Relaxed surfaces of Ba5In2Bi6 (Pbam)

Miller indices refer to the conventional cell with roughly a = 8.1 Å, b = 25.6 Å, c = 4.9 Å. A slab's termination, or an adsorbate's site, needn't be the most stable one. Unless it was free, the lattice is the bulk crystal's, which may come from another functional.

A (120) slab (40 Ba, 48 Bi and 16 In atoms), relaxed in RPBE with the first 79 atoms held:
104
Lattice="10.0176 0 0 0 31.5432 0 0 0 30.0201" pbc="T T F"
Ba 0 31.419 7.227
Bi 2.512 6.399 7.559
Bi 7.505 6.399 7.559
Ba 0 13.746 7.795
Ba 5.009 13.759 7.825
Bi 2.496 16.253 7.992
Bi 7.522 16.253 7.992
Bi 0 21.133 8.286
Bi 5.009 21.19 8.261
Ba 0 8.796 8.44
Ba 5.009 8.801 8.435
Bi 5.009 28.694 8.463
Ba 0 24.613 8.62
Ba 5.009 24.697 8.61
Bi 0 28.379 8.629
Ba 5.009 4.058 8.77
Ba 0 4.148 8.876
Bi 2.65 1.207 9.067
Bi 7.368 1.207 9.067
Bi 2.501 11.529 9.172
Bi 7.517 11.529 9.172
Ba 5.009 17.953 9.924
In 2.509 21.744 9.905
In 7.509 21.744 9.905
In 2.532 29.616 9.938
In 7.486 29.616 9.938
Ba 0 17.916 9.961
In 2.521 6.402 10.547
In 7.497 6.402 10.547
In 2.49 14.511 10.457
In 7.528 14.511 10.457
Bi 2.508 24.575 11.068
Bi 7.509 24.575 11.068
Bi 2.474 3.236 11.428
Bi 7.544 3.236 11.428
Ba 5.009 0.43 11.85
Ba 0 11.335 11.849
Ba 5.009 11.348 11.83
Ba 0 0.437 11.879
Bi 0 7.543 11.869
Bi 5.009 7.575 11.883
Ba 5.009 27.163 11.945
Ba 0 27.098 12.046
Bi 5.009 14.972 12.145
Bi 0 14.943 12.197
Bi 2.507 19.653 12.334
Bi 7.511 19.653 12.334
Ba 0 22.466 12.829
Ba 5.009 22.481 12.828
Bi 2.495 29.577 12.963
Bi 7.522 29.577 12.963
Ba 5.009 4.466 13.719
Ba 0 4.484 13.801
Bi 2.513 10.917 14.557
Bi 7.504 10.917 14.557
Ba 0 18.012 14.692
Ba 5.009 18.027 14.691
Bi 2.502 20.841 15.186
Bi 7.515 20.841 15.186
Bi 5.009 25.55 15.323
Bi 0 25.521 15.376
Ba 5.009 13.395 15.474
Bi 0 1.375 15.637
Ba 5.009 8.514 15.641
Ba 0 13.331 15.575
Bi 5.009 1.407 15.651
Ba 0 8.52 15.67
Ba 0 29.145 15.69
Ba 5.009 29.159 15.671
Bi 2.535 5.714 16.092
Bi 7.483 5.714 16.092
Bi 2.501 15.919 16.452
Bi 7.517 15.919 16.452
In 2.488 2.548 16.973
In 7.53 2.548 16.973
In 2.519 25.983 17.063
In 7.499 25.983 17.063
Ba 0 22.541 17.596
Ba 5.009 22.578 17.559
In 2.476 10.872 17.584
In 7.542 10.872 17.584
In 2.499 18.752 17.609
In 7.519 18.752 17.609
Bi 2.509 28.964 18.35
Bi 7.509 28.964 18.35
Bi 2.359 7.746 18.455
Bi 7.658 7.746 18.455
Ba 5.009 4.798 18.645
Ba 0 4.893 18.754
Bi 5.009 12.115 18.886
Ba 0 15.794 18.909
Ba 5.009 15.887 18.902
Ba 0 0.147 19.088
Ba 5.009 0.153 19.083
Bi 0 11.796 19.062
Bi 5.009 19.36 19.23
Bi 0 19.301 19.258
Bi 2.513 24.241 19.53
Bi 7.505 24.241 19.53
Ba 0 26.73 19.698
Ba 5.009 26.743 19.728
Bi 2.495 2.552 19.963
Bi 7.522 2.552 19.963
Ba 5.009 9.079 20.3
